Relaxed structures from a DFT study of these cases:
- I in place of one Ti atom in the top plane of the Ti(0001) surface
- I in place of one Ti atom 2.2 Å below the Ti(0001) surface
- I in place of one Ti atom 4.5 Å below the Ti(0001) surface

They can include metastable forms, forms that only their symmetry keeps from distorting, and reference structures, such as a clean host or a free molecule. Many lattices were held, and may come from another functional. Learned potentials proposed many of the starting structures, and made any amorphous part.

A slab (1 I and 41 Ti atoms), relaxed in rev-vdW-DF2 with the first 14 atoms held:
42
Lattice="7.7096 0 0 -3.8548 6.6767 0 0 0 25" pbc="T T F"
Ti 6.058 0.318 5.5
Ti 1.101 1.272 5.5
Ti 3.855 2.225 5.5
Ti -1.101 3.179 5.5
Ti 1.652 4.133 5.5
Ti 4.405 5.087 5.5
Ti -0.551 6.041 5.5
Ti 4.406 0.636 7.805
Ti -0.551 1.59 7.805
Ti 2.203 2.543 7.805
Ti 4.956 3.497 7.805
Ti 0 4.451 7.805
Ti 2.753 5.405 7.805
Ti -2.203 6.359 7.805
Ti 1.105 1.278 10.136
Ti 3.859 2.215 10.136
Ti -1.103 3.177 10.133
Ti -0.562 6.04 10.135
Ti 6.056 0.297 10.154
Ti 1.667 4.141 10.154
Ti 4.388 5.094 10.155
Ti 4.406 0.641 12.425
Ti -0.56 1.573 12.415
Ti 2.19 2.542 12.425
Ti 4.943 3.504 12.416
Ti 0.011 4.449 12.415
Ti -2.203 6.346 12.424
Ti 2.748 5.402 12.554
Ti -1.107 3.176 14.743
Ti 6.043 0.341 14.791
Ti 1.078 1.229 14.771
Ti 3.823 2.251 14.776
Ti 1.628 4.108 14.794
Ti 4.427 5.076 14.791
Ti -0.514 6.037 14.771
Ti 4.389 0.66 16.942
Ti -0.539 1.598 16.924
Ti 2.167 2.508 16.946
Ti 4.948 3.467 16.922
Ti -0.025 4.457 16.926
Ti -2.173 6.347 16.943
I 2.725 5.408 18.284

A slab (1 I and 41 Ti atoms), relaxed in rev-vdW-DF2 with the first 14 atoms held:
42
Lattice="7.7096 0 0 -3.8548 6.6767 0 0 0 25" pbc="T T F"
Ti 6.058 0.318 5.5
Ti 1.101 1.272 5.5
Ti 3.855 2.225 5.5
Ti -1.101 3.179 5.5
Ti 1.652 4.133 5.5
Ti 4.405 5.087 5.5
Ti -0.551 6.041 5.5
Ti 4.406 0.636 7.805
Ti -0.551 1.59 7.805
Ti 2.203 2.543 7.805
Ti 4.956 3.497 7.805
Ti 0 4.451 7.805
Ti 2.753 5.405 7.805
Ti -2.203 6.359 7.805
Ti 6.062 0.297 10.132
Ti 1.142 1.286 10.132
Ti 3.838 2.231 10.132
Ti -1.086 3.191 10.131
Ti 4.373 5.112 10.135
Ti -0.557 5.998 10.134
Ti 1.653 4.132 10.187
Ti 4.402 0.649 12.358
Ti -0.561 1.576 12.355
Ti 4.976 3.491 12.358
Ti -2.201 6.357 12.413
Ti 2.175 2.596 12.543
Ti 0.064 4.447 12.542
Ti 2.723 5.349 12.546
Ti 6.166 0.332 14.733
Ti 0.977 1.245 14.71
Ti 3.815 2.13 14.728
Ti -1.155 3.259 14.736
Ti 4.499 4.989 14.715
Ti -0.506 6.163 14.71
Ti 1.658 4.132 15.196
Ti 4.789 0.361 16.89
Ti 2.361 1.207 16.902
Ti -0.507 2.042 16.89
Ti 4.544 3.292 16.885
Ti -1.213 4.979 16.901
Ti 3.834 6.194 16.902
I 1.673 4.138 18.129

A slab (1 I and 41 Ti atoms), relaxed in rev-vdW-DF2 with the first 14 atoms held:
42
Lattice="7.7096 0 0 -3.8548 6.6767 0 0 0 25" pbc="T T F"
Ti 6.058 0.318 5.5
Ti 1.101 1.272 5.5
Ti 3.855 2.225 5.5
Ti -1.101 3.179 5.5
Ti 1.652 4.133 5.5
Ti 4.405 5.087 5.5
Ti -0.551 6.041 5.5
Ti 4.406 0.636 7.805
Ti -0.551 1.59 7.805
Ti 2.203 2.543 7.805
Ti 4.956 3.497 7.805
Ti 0 4.451 7.805
Ti 2.753 5.405 7.805
Ti -2.203 6.359 7.805
Ti 3.839 2.22 10.14
Ti 1.657 4.149 10.14
Ti 4.417 5.075 10.14
Ti -0.551 6.041 10.145
Ti 6.077 0.319 10.163
Ti 1.089 1.289 10.162
Ti -1.111 3.16 10.162
Ti 4.437 0.667 12.383
Ti 2.189 2.603 12.442
Ti 4.911 3.455 12.442
Ti 0.013 4.406 12.38
Ti 2.814 5.387 12.444
Ti -2.245 6.368 12.38
Ti -0.551 1.588 12.494
I -0.55 6.04 14.691
Ti 6.147 0.303 14.893
Ti 1.075 1.361 14.887
Ti 3.825 2.248 14.854
Ti -1.159 3.112 14.886
Ti 1.688 4.151 14.857
Ti 4.403 5.057 14.858
Ti 4.418 0.598 17.017
Ti -0.044 4.457 17.016
Ti -2.178 6.399 17.019
Ti -0.547 1.591 17.123
Ti 2.188 2.588 17.076
Ti 4.926 3.464 17.07
Ti 2.799 5.399 17.079

A slab (1 I and 41 Ti atoms), relaxed in rev-vdW-DF2 with the first 14 atoms held:
42
Lattice="7.7096 0 0 -3.8548 6.6767 0 0 0 25" pbc="T T F"
Ti 6.058 0.318 5.5
Ti 1.101 1.272 5.5
Ti 3.855 2.225 5.5
Ti -1.101 3.179 5.5
Ti 1.652 4.133 5.5
Ti 4.405 5.087 5.5
Ti -0.551 6.041 5.5
Ti 4.406 0.636 7.805
Ti -0.551 1.59 7.805
Ti 2.203 2.543 7.805
Ti 4.956 3.497 7.805
Ti 0 4.451 7.805
Ti 2.753 5.405 7.805
Ti -2.203 6.359 7.805
Ti 6.049 0.289 10.12
Ti 1.131 1.278 10.12
Ti 3.815 2.238 10.118
Ti -1.121 3.201 10.119
Ti 1.684 4.161 10.117
Ti 4.415 5.045 10.117
Ti -0.551 6.041 10.125
Ti 4.334 0.661 12.449
Ti 0.063 4.5 12.448
Ti -2.187 6.281 12.449
I -0.549 1.589 12.517
Ti 2.244 2.578 12.484
Ti 4.909 3.511 12.484
Ti 2.768 5.352 12.483
Ti -0.55 6.041 14.8
Ti 6.038 0.3 14.913
Ti 1.128 1.263 14.912
Ti 3.807 2.239 14.899
Ti -1.106 3.205 14.913
Ti 1.69 4.169 14.898
Ti 4.418 5.037 14.9
Ti 4.383 0.622 17.018
Ti -0.55 1.588 17.04
Ti 0.002 4.476 17.016
Ti -2.18 6.344 17.018
Ti 2.175 2.552 17.066
Ti 4.963 3.466 17.067
Ti 2.776 5.423 17.068
